Relaxed structures from a DFT study of interstitial F in SiC (P63mc)

They can include metastable forms and reference structures, such as a clean host or a free molecule. Learned potentials proposed many of the starting structures, and made any amorphous part.

A periodic cell (C48FSi48, charge -1), relaxed in r2SCAN:
97
Lattice="0 0 10.0772 9.2335 5.3309 0 0 10.6619 0" pbc="T T T"
Si 4.621 2.667 0.005
Si 3.081 5.327 0.007
Si 6.156 5.334 0.006
Si 1.539 7.991 0.005
Si 4.612 7.994 0.006
Si 7.69 7.998 0.005
Si 6.155 10.665 0.007
Si 9.23 10.659 0.006
Si 7.699 13.325 0.006
C 1.537 2.745 1.829
C 9.161 5.289 1.829
C 3.146 10.621 1.83
C 4.621 2.667 1.887
C 3.083 5.34 1.892
C 6.141 5.33 1.892
C 1.538 7.989 1.887
C 4.622 7.982 1.892
C 7.688 7.999 1.887
C 6.168 10.661 1.892
C 9.224 10.673 1.892
C 7.687 13.315 1.892
Si 0.013 1.767 2.52
Si 3.061 1.767 2.522
Si 4.61 4.437 2.522
Si 7.674 4.431 2.503
Si 1.536 4.462 2.504
Si 3.075 7.11 2.522
Si 6.158 7.104 2.521
Si 1.537 9.789 2.519
Si 4.633 9.761 2.504
Si 7.695 9.769 2.522
Si 6.148 12.435 2.522
Si 9.231 12.443 2.521
F 1.536 0.887 3.18
C 1.537 4.447 4.409
C 4.624 4.449 4.418
C 7.689 4.44 4.408
C 3.079 7.095 4.418
C 6.144 7.112 4.418
C 4.619 9.77 4.408
C 7.683 9.781 4.418
C 6.165 12.442 4.418
C 9.231 12.427 4.418
C 3.144 1.815 4.462
C 9.165 7.146 4.462
C 1.537 9.696 4.462
Si 1.538 2.668 5.044
Si 3.08 5.324 5.035
Si 6.159 5.336 5.035
Si 9.23 5.329 5.044
Si 4.609 7.996 5.035
Si 3.08 10.659 5.045
Si 6.15 10.668 5.035
Si 9.229 10.655 5.035
Si 7.702 13.328 5.035
Si 4.65 2.684 5.064
Si 1.539 7.957 5.064
Si 7.66 8.016 5.064
C 1.539 2.67 6.935
C 4.635 2.675 6.945
C 3.079 5.328 6.925
C 6.156 5.332 6.925
C 9.228 5.328 6.935
C 1.539 7.974 6.945
C 4.614 7.995 6.925
C 7.676 8.007 6.944
C 3.082 10.658 6.935
C 6.154 10.663 6.925
C 9.232 10.659 6.925
C 7.696 13.327 6.925
Si 1.539 0.888 7.562
Si 3.087 3.554 7.558
Si 1.54 6.206 7.571
Si 4.617 6.218 7.557
Si 7.69 6.226 7.558
Si 0.004 8.877 7.557
Si 3.075 8.876 7.558
Si 6.145 8.89 7.57
Si 9.225 8.885 7.558
Si 7.695 11.55 7.557
Si 4.622 11.557 7.558
Si 6.167 14.221 7.57
C 3.09 3.558 9.443
C 7.686 6.226 9.443
C 0.002 8.874 9.443
C 3.077 8.873 9.443
C 9.223 8.89 9.443
C 4.627 11.557 9.443
C 1.54 0.889 9.454
C 1.54 6.209 9.461
C 4.618 6.219 9.451
C 6.147 8.89 9.461
C 7.695 11.55 9.451
C 6.166 14.22 9.46
Si 1.539 2.684 10.061
Si 9.218 5.322 10.061
Si 3.093 10.653 10.061

A periodic cell (C48FSi48, charge +1), relaxed in r2SCAN:
97
Lattice="0 0 10.0772 9.2335 5.3309 0 0 10.6619 0" pbc="T T T"
Si 1.532 2.672 0.001
Si 4.614 2.669 0.012
Si 0.001 5.341 0.01
Si 3.08 5.335 0.012
Si 6.166 5.327 0.007
Si 4.621 8 0.011
Si 3.071 10.657 0.008
Si 6.156 10.666 0.012
F 9.182 15.641 0.968
C 1.535 2.668 1.897
C 4.615 2.674 1.897
C 0.001 5.344 1.895
C 3.078 5.339 1.893
C 6.176 5.337 1.91
C 1.528 8.03 1.9
C 4.62 8.004 1.896
C 7.7 7.998 1.895
C 3.062 10.668 1.908
C 6.156 10.669 1.893
C 7.705 13.361 1.905
C 0 0.016 2.389
Si 3.078 1.785 2.535
Si 4.611 4.449 2.527
Si 1.54 4.458 2.523
Si 3.079 7.113 2.518
Si 6.155 7.115 2.534
Si 4.623 9.779 2.527
Si 7.693 9.789 2.523
Si 6.153 12.444 2.519
Si 9.232 12.451 2.533
Si -0.001 1.863 2.612
Si 7.623 4.418 2.687
Si 1.607 9.751 2.674
C 3.074 1.777 4.428
C 4.61 4.441 4.419
C 1.538 4.452 4.415
C -0.001 7.117 4.426
C 3.086 7.105 4.409
C 6.159 7.108 4.428
C 4.622 9.773 4.419
C 7.695 9.783 4.415
C 6.146 12.435 4.41
C 0 1.794 4.487
C 7.663 4.429 4.535
C 1.567 9.762 4.526
Si 4.616 2.666 5.047
Si 0.001 5.337 5.045
Si 3.078 5.333 5.044
Si 4.618 7.997 5.046
Si 6.155 10.664 5.044
Si 0 0 5.102
Si 1.551 2.689 5.054
Si 6.123 5.335 5.071
Si 1.56 7.971 5.056
Si 7.683 8.02 5.053
Si 3.109 10.666 5.069
Si 7.673 13.3 5.06
C 1.549 2.693 6.924
C 4.618 2.667 6.937
C 0.001 5.333 6.935
C 3.079 5.333 6.936
C 6.123 5.333 6.934
C 1.565 7.968 6.913
C 4.616 7.998 6.936
C 7.686 8.025 6.921
C 3.11 10.664 6.934
C 6.155 10.664 6.936
C 7.669 13.297 6.916
C 0 0.001 7.012
Si 1.616 0.935 7.51
Si 7.619 6.267 7.506
Si 0.001 8.784 7.471
Si 0.002 3.563 7.562
Si 3.09 3.566 7.572
Si 6.153 3.554 7.564
Si 1.544 6.209 7.573
Si 4.604 6.227 7.581
Si 3.083 8.885 7.563
Si 6.147 8.897 7.571
Si 7.692 11.538 7.574
Si 4.631 11.558 7.58
C 0.003 8.801 9.301
C 1.578 0.918 9.384
C 7.656 6.253 9.374
Si 0 10.653 9.38
C 0.002 3.561 9.457
C 3.078 3.559 9.466
C 6.157 3.557 9.459
C 1.545 6.223 9.468
C 4.622 6.221 9.475
C 3.081 8.888 9.457
C 6.16 8.89 9.465
C 4.615 11.552 9.475
C 7.693 11.553 9.469
Si 1.538 8.008 10.066
Si 7.703 8.003 10.075
Si 7.697 13.339 10.069

A periodic cell (C48FSi48, atomic moments summing to 0.6 μB), relaxed in r2SCAN:
97
Lattice="0 0 10.0772 9.2335 5.3309 0 0 10.6619 0" pbc="T T T"
Si 1.528 2.661 -0.001
Si 4.618 2.667 0.011
Si 0 5.335 0.01
Si 3.079 5.33 0.011
Si 6.173 5.329 0
Si 4.616 7.997 0.011
Si 3.061 10.66 0.001
Si 6.155 10.66 0.011
F 9.226 15.586 0.927
C 1.532 2.669 1.897
C 4.615 2.673 1.895
C 0 5.346 1.895
C 3.08 5.342 1.891
C 6.18 5.339 1.9
C 1.525 8.036 1.89
C 4.618 8.004 1.895
C 7.701 8 1.895
C 3.052 10.67 1.901
C 6.152 10.671 1.891
C 7.708 13.366 1.891
Si 3.071 1.784 2.534
Si 1.541 4.458 2.521
Si 4.619 4.451 2.522
Si 3.071 7.119 2.514
Si 6.16 7.115 2.533
Si 4.612 9.783 2.523
Si 7.69 9.789 2.521
Si 6.159 12.45 2.514
Si 9.232 12.459 2.527
Si 7.659 4.441 2.67
Si 9.232 7.2 2.65
Si 1.57 9.772 2.671
C -0.001 0.065 2.768
C 3.069 1.779 4.43
C 4.603 4.442 4.415
C 1.543 4.465 4.415
C -0.001 7.121 4.422
C 3.092 7.1 4.404
C 6.163 7.11 4.43
C 4.629 9.773 4.415
C 7.688 9.796 4.414
C 6.14 12.431 4.404
C -0.001 1.881 4.535
C 7.615 4.403 4.54
C 1.616 9.734 4.54
Si 0 0.01 4.98
Si 4.614 2.667 5.042
Si 0 5.343 5.04
Si 3.081 5.337 5.041
Si 4.62 7.997 5.041
Si 6.152 10.668 5.041
Si 1.554 2.709 5.07
Si 6.12 5.329 5.071
Si 1.571 7.969 5.055
Si 7.68 8.04 5.07
Si 3.114 10.66 5.071
Si 7.663 13.3 5.055
C 0.001 0 6.943
C 1.556 2.697 6.935
C 4.619 2.667 6.934
C 0 5.332 6.932
C 3.08 5.331 6.936
C 6.123 5.335 6.935
C 1.568 7.959 6.908
C 4.615 7.998 6.934
C 7.678 8.028 6.934
C 3.11 10.665 6.936
C 6.153 10.662 6.936
C 7.666 13.29 6.907
Si 0.001 8.803 7.435
Si 1.59 0.92 7.493
Si 7.646 6.251 7.491
Si 0.001 3.56 7.562
Si 3.091 3.563 7.576
Si 6.157 3.554 7.557
Si 1.544 6.208 7.571
Si 4.606 6.226 7.578
Si 3.079 8.885 7.557
Si 6.144 8.893 7.576
Si 7.692 11.538 7.571
Si 4.629 11.557 7.578
C 0.001 8.771 9.253
C 1.573 0.914 9.366
C 7.663 6.245 9.364
C 0.001 3.558 9.456
C 3.08 3.553 9.469
C 6.159 3.555 9.453
C 1.545 6.214 9.466
C 4.62 6.219 9.472
C 3.078 8.886 9.454
C 6.156 8.884 9.469
Si 0 10.623 9.452
C 7.691 11.544 9.466
C 4.616 11.55 9.472
Si 1.528 8.004 10.055
Si 7.706 7.992 10.076
Si 7.706 13.336 10.055

A periodic cell (C48FSi48, charge +1), relaxed in r2SCAN:
97
Lattice="0 0 10.0772 9.2335 5.3309 0 0 10.6619 0" pbc="T T T"
Si 1.532 2.655 0.003
Si 0.001 5.327 0.013
Si 3.077 5.329 0.011
Si 1.548 7.998 0.007
Si 4.62 7.989 0.011
Si 7.7 7.986 -0.001
Si 6.157 10.659 0.011
Si 4.614 13.321 0.011
Si 7.687 13.329 0.008
F 9.165 5.708 0.97
C 1.523 2.635 1.911
C 0.001 5.324 1.898
C 3.079 5.321 1.893
C 6.178 5.323 1.894
C 1.538 7.994 1.901
C 4.62 7.985 1.895
C 7.713 7.966 1.91
C 3.063 10.656 1.893
C 6.156 10.652 1.893
C 4.615 13.316 1.895
C 7.697 13.326 1.904
C 0 10.646 2.399
Si 1.54 4.436 2.524
Si 4.613 4.432 2.517
Si -0.001 7.098 2.535
Si 3.083 7.092 2.525
Si 6.158 7.1 2.534
Si 4.621 9.762 2.518
Si 7.692 9.767 2.522
Si 3.075 12.432 2.535
Si 6.148 12.424 2.526
Si 1.607 9.722 2.628
Si 7.627 15.05 2.643
Si 0.001 1.852 2.716
C 3.074 1.774 4.427
C 4.607 4.436 4.407
C 1.54 4.451 4.415
C -0.001 7.108 4.428
C 3.083 7.103 4.417
C 6.159 7.104 4.427
C 4.624 9.766 4.409
C 7.692 9.784 4.413
C 6.149 12.434 4.418
C 1.553 9.762 4.5
C 7.676 15.089 4.51
C 0 1.818 4.559
Si 4.615 2.664 5.046
Si 0 5.33 5.047
Si 3.079 5.33 5.044
Si 6.123 5.327 5.05
Si 4.619 7.994 5.045
Si 3.107 10.659 5.049
Si 6.154 10.661 5.044
Si 0 0.003 5.103
Si 1.561 2.699 5.071
Si 1.55 7.972 5.058
Si 7.673 8.031 5.068
Si 7.683 13.3 5.062
C 1.557 2.701 6.93
C 4.616 2.665 6.936
C 0 5.328 6.938
C 3.077 5.329 6.936
C 6.117 5.319 6.912
C 1.556 7.972 6.93
C 4.618 7.995 6.935
C 7.677 8.034 6.926
C 3.114 10.651 6.913
C 6.156 10.661 6.936
C 7.678 13.301 6.933
C 0.001 10.661 7.014
Si 7.609 6.266 7.475
Si 0.001 8.8 7.513
Si 1.626 11.595 7.485
Si 0.001 3.556 7.567
Si 3.091 3.564 7.581
Si 1.542 6.204 7.575
Si 4.604 6.222 7.571
Si 3.084 8.88 7.563
Si 6.144 8.895 7.58
Si 7.693 11.534 7.577
Si 4.631 11.553 7.571
Si 6.152 14.211 7.564
C 7.624 6.25 9.32
C 1.607 11.577 9.338
Si -0.001 0.006 9.375
C 0.002 8.84 9.402
C 0.001 3.548 9.461
C 3.077 3.552 9.476
C 1.539 6.218 9.469
C 4.616 6.214 9.466
C 3.081 8.88 9.458
C 6.159 8.884 9.474
C 4.62 11.546 9.465
C 7.698 11.549 9.471
C 6.155 14.211 9.457
Si 6.16 5.322 10.067
Si 3.076 10.653 10.069

A periodic cell (C92FSi92, charge -1), relaxed in r2SCAN:
185
Lattice="1.5389 7.9964 10.0772 10.7724 7.9964 0 -9.2335 10.6619 0" pbc="T T T"
Si -3.078 5.33 0
Si -0.006 5.33 -0.001
Si 3.082 5.33 0
Si 6.156 5.332 0
Si -1.543 7.997 0
Si 1.537 7.993 0.001
Si 4.615 7.997 -0.001
Si 0 10.661 0.001
Si 3.076 10.661 0
Si 6.155 10.662 0
Si -4.618 13.327 0.002
Si -1.541 13.328 0
Si 1.539 13.327 0
Si 4.616 13.327 -0.001
Si 3.077 15.993 0
C 1.538 2.752 1.821
C -6.081 10.619 1.822
C 1.464 18.615 1.821
C -0.012 5.344 1.886
C 3.089 5.345 1.886
C -4.611 7.981 1.886
C -1.543 7.999 1.887
C 1.537 7.997 1.889
C 4.614 8.001 1.887
C 7.676 7.998 1.884
C -3.062 10.663 1.887
C 0.005 10.661 1.889
C 3.078 10.66 1.889
C 6.154 10.662 1.887
C 9.229 10.663 1.881
C -4.613 13.329 1.884
C -1.54 13.323 1.888
C 1.539 13.325 1.889
C 4.616 13.325 1.887
C 7.695 13.323 1.886
C -3.077 15.995 1.887
C -0.007 15.978 1.884
C 3.077 15.987 1.882
Si -1.541 4.433 2.517
Si 1.538 4.464 2.498
Si -3.08 7.101 2.515
Si -0.007 7.111 2.515
Si 3.08 7.111 2.516
Si 6.151 7.109 2.516
Si -4.599 9.762 2.499
Si -1.537 9.775 2.515
Si 1.54 9.772 2.518
Si 4.618 9.774 2.517
Si 7.7 9.776 2.516
Si 10.792 9.762 2.517
Si -6.176 12.428 2.518
Si -3.084 12.441 2.517
Si 0 12.439 2.517
Si 3.077 12.438 2.518
Si 6.155 12.439 2.516
Si -4.615 15.098 2.517
Si -1.539 15.099 2.514
Si 1.544 15.107 2.517
Si 4.61 15.106 2.517
Si -0.019 17.759 2.498
Si 3.078 17.791 2.518
F 3.077 19.546 3.159
C 1.537 4.45 4.401
C -0.002 7.111 4.409
C 3.077 7.111 4.409
C -4.611 9.77 4.405
C -1.537 9.773 4.409
C 1.538 9.773 4.411
C 4.613 9.774 4.412
C 7.682 9.776 4.414
C -3.067 12.441 4.415
C 0.001 12.436 4.413
C 3.077 12.436 4.413
C 6.153 12.437 4.411
C 9.224 12.446 4.414
C -4.609 15.112 4.413
C -1.539 15.102 4.41
C 1.535 15.093 4.416
C 4.618 15.094 4.415
C 7.693 15.103 4.41
C -3.081 17.772 4.41
C -0.008 17.766 4.403
C -6.092 12.476 4.459
C 3.077 17.695 4.459
C 1.473 20.472 4.458
Si -0.002 5.33 5.028
Si -1.543 7.996 5.032
Si 1.538 7.995 5.035
Si 4.615 7.997 5.036
Si -3.08 10.662 5.031
Si -0.002 10.661 5.032
Si 3.076 10.66 5.037
Si 6.152 10.662 5.033
Si -1.536 13.327 5.035
Si 1.537 13.325 5.035
Si 4.617 13.325 5.035
Si 7.691 13.329 5.035
Si -6.157 15.991 5.028
Si -3.075 15.996 5.033
Si -0.001 15.994 5.031
Si 6.154 15.994 5.03
Si -1.539 18.659 5.029
Si 1.533 18.655 5.042
Si 4.621 18.656 5.043
Si 3.076 21.33 5.042
Si 9.206 10.676 5.063
Si -4.591 13.342 5.063
Si 3.076 15.963 5.064
C 1.537 7.996 6.92
C -3.079 10.662 6.922
C -0.003 10.662 6.916
C 3.076 10.663 6.923
C 6.155 10.663 6.919
C -4.605 13.334 6.947
C -1.537 13.327 6.925
C 1.538 13.326 6.923
C 4.617 13.327 6.924
C 7.693 13.329 6.925
C 10.77 13.326 6.918
C -6.156 15.99 6.914
C -3.075 15.993 6.921
C -0.001 15.994 6.924
C 6.153 15.994 6.922
C 9.231 15.993 6.918
C -4.616 18.658 6.922
C -1.537 18.659 6.919
C 1.535 18.656 6.936
C 4.62 18.656 6.936
C -0.014 21.33 6.947
C 3.077 21.328 6.934
C 3.076 15.977 6.95
Si -0.005 8.886 7.549
Si -7.695 16.876 7.548
Si -4.618 16.876 7.549
Si 3.077 8.884 7.559
Si -1.54 11.55 7.555
Si 1.533 11.551 7.551
Si 4.62 11.551 7.551
Si 7.689 11.554 7.565
Si -3.073 14.219 7.563
Si 0 14.216 7.554
Si 3.077 14.207 7.566
Si 6.156 14.218 7.554
Si 9.234 14.217 7.553
Si -1.541 16.884 7.554
Si 1.538 16.878 7.562
Si 4.615 16.878 7.561
Si 7.693 16.882 7.553
Si -3.074 19.549 7.55
Si -0.003 19.548 7.561
Si 3.077 19.547 7.557
Si 6.157 19.548 7.561
Si 1.535 22.213 7.56
Si 4.618 22.214 7.56
C 3.078 8.885 9.448
C -1.542 11.551 9.448
C 1.528 11.556 9.435
C 4.625 11.556 9.435
C -0.003 14.218 9.448
C 6.157 14.219 9.448
C 9.234 14.217 9.448
C -4.616 16.87 9.434
C -1.541 16.883 9.45
C 7.69 16.882 9.447
C 10.762 16.886 9.433
C -3.068 19.552 9.435
C 3.077 24.867 9.433
C -3.074 14.214 9.453
C 3.077 14.21 9.457
C 1.537 16.88 9.457
C 4.615 16.879 9.456
C 0.002 19.547 9.454
C 3.078 19.545 9.454
C 6.155 19.545 9.455
C -1.541 22.216 9.454
C 1.538 22.21 9.453
C 4.617 22.211 9.453
Si -0.001 10.661 10.076
Si 3.077 10.68 10.056
Si -3.08 15.99 10.076
Si 9.231 15.996 10.073
Si 12.295 15.984 10.056
Si -4.601 18.649 10.056
Si -1.538 18.661 10.076
Si 1.541 23.986 10.074

A periodic cell (C92FSi92, charge +1), relaxed in r2SCAN:
185
Lattice="1.5389 7.9964 10.0772 10.7724 7.9964 0 -9.2335 10.6619 0" pbc="T T T"
Si -3.079 5.329 0.007
Si 0 5.331 0.01
Si 3.079 5.33 0.009
Si 6.155 5.33 0.004
Si -4.617 7.996 0.008
Si -1.539 7.994 0.016
Si 1.541 7.995 0.015
Si 4.619 7.995 0.01
Si -6.168 10.653 0.004
Si -3.082 10.662 0.016
Si 0.002 10.664 0.019
Si 3.081 10.664 0.017
Si 6.161 10.659 0.011
Si -4.623 13.327 0.013
Si -1.542 13.33 0.013
Si 1.541 13.336 0.013
Si 4.621 13.329 0.011
F 1.492 18.305 0.969
C 1.536 2.658 1.891
C -0.002 5.328 1.896
C 3.084 5.331 1.895
C -4.624 8.002 1.896
C -1.542 7.994 1.901
C 1.54 7.995 1.899
C 4.621 7.996 1.897
C 7.721 7.997 1.902
C -6.176 10.664 1.907
C -3.079 10.665 1.901
C 0.001 10.665 1.903
C 3.077 10.665 1.902
C 6.158 10.66 1.898
C 9.237 10.651 1.888
C -4.618 13.326 1.899
C -1.536 13.334 1.898
C 1.54 13.342 1.899
C 4.613 13.335 1.896
C 7.687 13.327 1.892
C -3.068 15.996 1.891
C 0.016 16.026 1.901
C 3.063 16.027 1.898
C 1.54 18.672 2.403
Si -1.549 4.444 2.516
Si 1.544 4.446 2.518
Si -3.085 7.107 2.523
Si 0 7.109 2.525
Si 3.079 7.109 2.526
Si 6.16 7.11 2.522
Si -4.615 9.777 2.532
Si -1.54 9.774 2.527
Si 1.539 9.773 2.527
Si 4.617 9.774 2.526
Si 7.694 9.773 2.535
Si -6.155 12.441 2.538
Si -3.076 12.442 2.53
Si 0.003 12.446 2.525
Si 3.076 12.446 2.525
Si 6.15 12.439 2.527
Si -4.607 15.103 2.52
Si -1.53 15.108 2.526
Si 1.539 15.118 2.54
Si 4.61 15.109 2.527
Si 10.773 9.859 2.614
Si -0.072 17.74 2.694
Si 3.151 17.742 2.685
C 1.541 4.437 4.41
C -0.002 7.105 4.42
C 3.077 7.107 4.421
C -4.616 9.775 4.428
C -1.54 9.773 4.417
C 1.539 9.773 4.423
C 4.617 9.774 4.417
C 7.694 9.768 4.432
C -6.156 12.436 4.435
C -3.076 12.437 4.424
C 0.003 12.448 4.415
C 3.076 12.448 4.415
C 6.15 12.435 4.421
C 9.219 12.429 4.406
C -4.602 15.099 4.407
C -1.533 15.102 4.423
C 1.54 15.115 4.438
C 4.613 15.104 4.425
C 7.684 15.1 4.412
C -3.073 17.767 4.416
C -0.032 17.753 4.54
C 3.107 17.756 4.534
C 1.539 20.448 4.486
Si -0.015 5.316 5.013
Si -1.553 7.991 5.023
Si 1.537 7.996 5.035
Si 4.625 7.994 5.026
Si -3.075 10.662 5.048
Si -0.003 10.674 5.022
Si 3.079 10.674 5.024
Si 6.152 10.661 5.049
Si -4.61 13.326 5.048
Si -1.538 13.326 5.046
Si 1.539 13.332 5.048
Si 4.615 13.328 5.047
Si 7.686 13.324 5.04
Si -6.139 15.981 5.013
Si -3.071 15.99 5.044
Si 6.152 15.993 5.048
Si 9.219 10.666 5.071
Si -0.006 15.972 5.095
Si 3.085 15.975 5.093
Si -1.562 18.663 5.093
Si 1.538 18.654 5.114
Si 4.639 18.664 5.094
Si 3.089 21.331 5.072
C -3.074 10.659 6.938
C -0.004 10.684 6.901
C 3.081 10.683 6.904
C 6.152 10.662 6.939
C -4.609 13.325 6.937
C -1.538 13.329 6.936
C 1.54 13.328 6.938
C 4.617 13.33 6.936
C 7.69 13.326 6.93
C 10.747 13.304 6.884
C -6.129 15.972 6.885
C -3.074 15.992 6.933
C 6.152 15.993 6.938
C 9.212 15.985 6.901
C -4.598 18.653 6.906
C 1.538 7.994 6.964
C 0 15.981 6.969
C 3.077 15.983 6.967
C -1.548 18.661 6.968
C 1.54 18.66 6.98
C 4.629 18.664 6.969
C -0.01 21.321 6.952
C 3.084 21.327 6.952
Si -7.694 16.79 7.446
Si -0.066 8.923 7.48
Si 3.14 8.922 7.486
Si 9.229 14.212 7.546
Si -4.613 16.879 7.549
Si -1.542 11.557 7.563
Si 1.539 11.554 7.552
Si 4.62 11.559 7.564
Si 7.688 11.552 7.573
Si -3.074 14.216 7.568
Si 0 14.208 7.582
Si 3.079 14.21 7.581
Si 6.154 14.217 7.566
Si -1.541 16.878 7.582
Si 1.539 16.875 7.593
Si 4.618 16.88 7.582
Si 7.687 16.88 7.565
Si -0.006 19.547 7.59
Si 6.168 19.549 7.581
Si -3.079 19.55 7.58
Si 3.085 19.55 7.59
Si 1.533 22.205 7.566
Si 4.63 22.207 7.566
C 3.078 24.793 9.285
Si 1.537 7.984 9.388
C 3.112 8.909 9.368
C 1.539 11.55 9.45
C 9.237 14.216 9.446
C -4.618 16.883 9.449
C 10.734 16.908 9.356
C -1.534 11.547 9.459
C 4.611 11.549 9.462
C -3.076 14.217 9.461
C 0 14.211 9.47
C 3.079 14.212 9.47
C 6.156 14.216 9.46
C -1.54 16.881 9.471
C 1.54 16.881 9.479
C 4.62 16.882 9.471
C 7.702 16.876 9.464
C -3.09 19.545 9.475
C -0.003 19.549 9.477
C 6.162 19.547 9.471
C 3.081 19.553 9.476
C -1.544 22.212 9.465
C 1.536 22.216 9.464
C 4.623 22.217 9.464
Si 0.009 10.662 10.066
Si 3.068 10.663 10.07
Si 9.245 15.984 10.074
Si 1.542 23.998 10.062
Si 4.615 24 10.061

A periodic cell (C92FSi92, atomic moments summing to 0.6 μB), relaxed in r2SCAN:
185
Lattice="1.5389 7.9964 10.0772 10.7724 7.9964 0 -9.2335 10.6619 0" pbc="T T T"
Si -4.628 13.327 0.001
F 1.529 18.27 0.915
C 1.53 2.656 1.882
C -0.003 5.327 1.881
C 3.084 5.331 1.878
C -4.626 8.006 1.882
C -1.543 7.996 1.881
C 1.539 7.995 1.879
C 4.625 7.999 1.88
C 7.729 8 1.887
C 9.243 10.649 1.88
C -6.186 10.668 1.894
C -3.083 10.667 1.884
C -0.001 10.664 1.881
C 3.078 10.666 1.882
C 6.161 10.662 1.886
C -4.62 13.327 1.887
C -1.537 13.335 1.881
C 1.539 13.34 1.882
C 4.614 13.337 1.883
C 7.688 13.33 1.877
C -3.066 15.999 1.878
C 0.02 16.03 1.884
C 3.06 16.031 1.886
Si -1.551 4.44 2.502
Si 1.544 4.443 2.504
Si -3.087 7.111 2.507
Si -0.003 7.107 2.505
Si 3.082 7.11 2.503
Si 6.17 7.114 2.507
Si -4.625 9.784 2.516
Si -1.543 9.776 2.508
Si 1.539 9.775 2.504
Si 4.619 9.777 2.508
Si 7.701 9.773 2.525
Si -6.162 12.441 2.528
Si -3.076 12.444 2.515
Si 0.002 12.445 2.506
Si 3.076 12.447 2.507
Si 6.151 12.442 2.513
Si -4.605 15.105 2.504
Si -1.523 15.114 2.509
Si 1.54 15.121 2.523
Si 4.604 15.117 2.512
Si 10.773 9.854 2.649
Si -0.032 17.762 2.674
Si 3.113 17.763 2.676
C 1.541 18.712 2.768
C 1.548 4.453 4.395
C -0.004 7.107 4.395
C 3.079 7.112 4.395
C -4.609 9.779 4.413
C -1.537 9.774 4.399
C 1.54 9.775 4.395
C 4.617 9.777 4.399
C 7.698 9.77 4.425
C -6.159 12.44 4.428
C -3.076 12.436 4.409
C 0.001 12.447 4.396
C 3.075 12.449 4.397
C 6.15 12.436 4.407
C 9.209 12.442 4.39
C -4.6 15.1 4.39
C -1.535 15.096 4.407
C 1.54 15.115 4.425
C 4.616 15.097 4.411
C 7.681 15.106 4.397
C -3.079 17.77 4.4
C -0.072 17.729 4.545
C 3.153 17.73 4.546
C 1.539 20.532 4.534
Si -0.018 5.32 4.991
Si -1.552 7.992 5.004
Si 1.536 7.998 5.005
Si 4.623 7.996 5.006
Si -3.072 10.661 5.031
Si 0 10.673 5.004
Si 3.078 10.675 5.005
Si 6.155 10.661 5.034
Si -4.611 13.327 5.033
Si -1.539 13.325 5.03
Si 1.537 13.333 5.031
Si 4.615 13.326 5.031
Si 7.683 13.332 5.025
Si -6.134 15.989 4.992
Si -3.069 15.992 5.025
Si 6.15 15.997 5.031
Si 1.54 18.665 5.011
Si 9.216 10.688 5.077
Si -0.013 15.971 5.083
Si 3.092 15.972 5.084
Si -1.564 18.657 5.082
Si 4.644 18.661 5.086
Si 3.093 21.355 5.077
C 1.538 7.989 6.909
C -3.072 10.66 6.922
C -0.002 10.679 6.883
C 3.078 10.68 6.884
C 6.147 10.664 6.925
C -4.604 13.327 6.924
C -1.535 13.327 6.921
C 1.539 13.324 6.922
C 4.614 13.329 6.922
C 7.686 13.327 6.916
C 10.743 13.303 6.86
C -6.122 15.973 6.861
C -3.071 15.994 6.916
C 6.152 15.995 6.921
C 9.214 15.984 6.882
C -4.6 18.654 6.886
C 1.541 18.663 6.933
C 0.001 15.976 6.958
C 3.079 15.978 6.959
C -1.554 18.665 6.958
C 4.635 18.668 6.96
C -0.019 21.329 6.953
C 3.094 21.335 6.953
Si -7.693 16.795 7.414
Si -0.05 8.91 7.463
Si 3.125 8.912 7.467
Si 1.538 11.549 7.538
Si -1.538 11.553 7.549
Si 9.23 14.211 7.529
Si -4.612 16.882 7.534
Si 7.691 16.88 7.548
Si 4.613 11.555 7.551
Si 7.682 11.553 7.566
Si -3.071 14.218 7.552
Si 0.002 14.206 7.569
Si 3.075 14.208 7.569
Si 6.152 14.219 7.551
Si -1.538 16.881 7.566
Si 1.539 16.886 7.563
Si 4.617 16.883 7.567
Si 0.001 19.545 7.564
Si 3.079 19.549 7.564
Si -3.083 19.552 7.567
Si 6.17 19.552 7.569
Si 1.534 22.207 7.555
Si 4.635 22.211 7.559
C 3.079 24.764 9.234
C 3.107 8.903 9.339
C 10.74 16.899 9.333
Si 1.538 7.954 9.446
C -1.53 11.543 9.447
C 1.538 11.545 9.436
C 4.605 11.546 9.449
C -3.073 14.218 9.446
C 6.155 14.217 9.445
C 9.238 14.214 9.43
C -4.619 16.884 9.435
C 7.705 16.875 9.448
C 0.001 14.21 9.457
C 3.077 14.21 9.457
C -1.541 16.882 9.456
C 1.54 16.881 9.454
C 4.621 16.881 9.456
C -3.094 19.546 9.461
C -0.004 19.547 9.456
C 6.168 19.548 9.459
C 3.081 19.55 9.456
C -1.549 22.214 9.456
C 1.533 22.213 9.452
C 4.629 22.215 9.454
Si 1.55 23.997 10.045
Si 4.609 24 10.047
Si 0.013 10.648 10.058
Si 3.062 10.65 10.06
Si -1.538 13.323 10.07
Si 1.538 13.321 10.073
Si 4.617 13.325 10.072
Si 7.695 13.33 10.068
Si -3.08 15.995 10.071
Si 0 15.992 10.073
Si 3.078 15.992 10.072
Si 6.161 15.993 10.072
Si 9.253 15.984 10.061
Si -4.639 18.652 10.069
Si -1.545 18.661 10.076
Si 1.539 18.66 10.073
Si 4.621 18.662 10.074
Si 7.704 18.654 10.075
Si -0.005 21.324 10.073
Si 3.081 21.33 10.072
Si 6.164 21.326 10.076
